Relaxed structures from a DFT study of these cases:
- an inhibitor layer of FC6H4NH2 (bound by FC6H4NH2 → C6H5NF* + ½ H2) on bare Ru(0001)
- a full inhibitor layer of FC6H4NH2 (bound by FC6H4NH2 → C6H5NF* + ½ H2) on bare Ru(0001)

They can include metastable forms and reference structures, such as a clean host or a free molecule. Learned potentials proposed many of the starting structures, and made any amorphous part.

A slab (C18F3H15N3Ru100), relaxed in r2SCAN+rVV10 with the first 50 atoms held:
139
Lattice="13.485 0 0 -6.7425 11.6784 0 0 0 25" pbc="T T F"
Ru 0 1.557 6
Ru 2.697 1.557 6
Ru 5.394 1.557 6
Ru 8.091 1.557 6
Ru 10.788 1.557 6
Ru -1.349 3.893 6
Ru 1.348 3.893 6
Ru 4.045 3.893 6
Ru 6.742 3.893 6
Ru 9.439 3.893 6
Ru -2.697 6.229 6
Ru 0 6.229 6
Ru 2.697 6.229 6
Ru 5.394 6.229 6
Ru 8.091 6.229 6
Ru -4.046 8.564 6
Ru -1.349 8.564 6
Ru 1.348 8.564 6
Ru 4.045 8.564 6
Ru 6.742 8.564 6
Ru -5.394 10.9 6
Ru -2.697 10.9 6
Ru 0 10.9 6
Ru 2.697 10.9 6
Ru 5.394 10.9 6
Ru 1.348 0.779 8.126
Ru 4.045 0.779 8.126
Ru 6.742 0.779 8.126
Ru 9.439 0.779 8.126
Ru 12.136 0.779 8.126
Ru 0 3.114 8.126
Ru 2.697 3.114 8.126
Ru 5.394 3.114 8.126
Ru 8.091 3.114 8.126
Ru 10.788 3.114 8.126
Ru -1.349 5.45 8.126
Ru 1.348 5.45 8.126
Ru 4.045 5.45 8.126
Ru 6.742 5.45 8.126
Ru 9.439 5.45 8.126
Ru -2.697 7.786 8.126
Ru 0 7.786 8.126
Ru 2.697 7.786 8.126
Ru 5.394 7.786 8.126
Ru 8.091 7.786 8.126
Ru -4.046 10.121 8.126
Ru -1.349 10.121 8.126
Ru 1.348 10.121 8.126
Ru 4.045 10.121 8.126
Ru 6.742 10.121 8.126
Ru 10.787 1.548 10.244
Ru -1.346 3.886 10.24
Ru 9.445 3.893 10.218
Ru -2.692 6.22 10.249
Ru 0 6.236 10.248
Ru 2.696 6.23 10.215
Ru -4.05 8.559 10.246
Ru -1.353 8.562 10.246
Ru 1.35 8.565 10.245
Ru -2.698 10.897 10.214
Ru 5.396 1.549 10.257
Ru 8.096 1.548 10.252
Ru -0.006 1.556 10.257
Ru 2.689 1.558 10.256
Ru 1.354 3.893 10.268
Ru 4.04 3.895 10.257
Ru 6.752 3.9 10.262
Ru 5.398 6.234 10.257
Ru 8.093 6.226 10.256
Ru 4.054 8.559 10.255
Ru 6.744 8.566 10.26
Ru -5.394 10.903 10.254
Ru -0.001 10.9 10.267
Ru 2.702 10.896 10.258
Ru 5.398 10.896 10.269
Ru 9.471 0.728 12.299
Ru 12.161 0.746 12.301
Ru 1.291 0.792 12.308
Ru 4.043 0.797 12.304
Ru -0.009 3.071 12.286
Ru 5.401 3.109 12.278
Ru 8.098 3.095 12.296
Ru 1.282 5.446 12.32
Ru 4.059 5.438 12.308
Ru -1.363 5.474 12.286
Ru 9.466 5.5 12.339
Ru -2.667 7.781 12.287
Ru -0.018 7.773 12.296
Ru 5.431 7.823 12.309
Ru 8.049 7.805 12.29
Ru -4.071 10.099 12.346
Ru -1.317 10.079 12.321
Ru 1.392 10.131 12.284
Ru 4.065 10.147 12.305
Ru 6.713 10.118 12.305
Ru 6.764 0.769 12.355
Ru 2.678 3.112 12.36
Ru 10.811 3.079 12.374
Ru 6.746 5.452 12.359
Ru 2.701 7.818 12.357
C 4.16 0.661 14.426
C 9.694 2.636 14.448
C 8.349 3.183 14.436
C 10.826 3.503 14.445
C 8.161 4.618 14.426
C 2.546 4.735 14.422
C 10.624 4.936 14.372
C 3.791 5.484 14.42
C 1.284 6.885 14.379
C 3.761 6.933 14.391
C 2.514 7.637 14.439
C -2.627 9.463 14.396
C -3.871 10.188 14.43
C -3.835 11.626 14.372
C -1.337 11.601 14.429
N 6.574 0.628 14.476
N 2.618 3.371 14.477
N 6.915 5.182 14.459
C 1.29 5.446 14.464
C 9.305 5.499 14.464
C -1.365 10.154 14.466
H 2.006 0.462 14.708
H 6.253 4.443 14.693
H -2.02 5.549 14.704
H 0.384 7.411 14.707
H -2.668 8.426 14.733
H 7.339 0.012 14.758
H 9.846 1.625 14.82
H 4.158 1.665 14.837
H 7.553 2.566 14.846
H 1.714 2.993 14.764
H 4.643 7.462 14.751
H 0.421 4.931 14.862
H 9.152 6.49 14.88
H -0.504 9.641 14.886
H 4.603 5.024 14.962
F -1.536 3.109 15.143
F 2.463 8.811 15.156
F -4.886 9.617 15.16
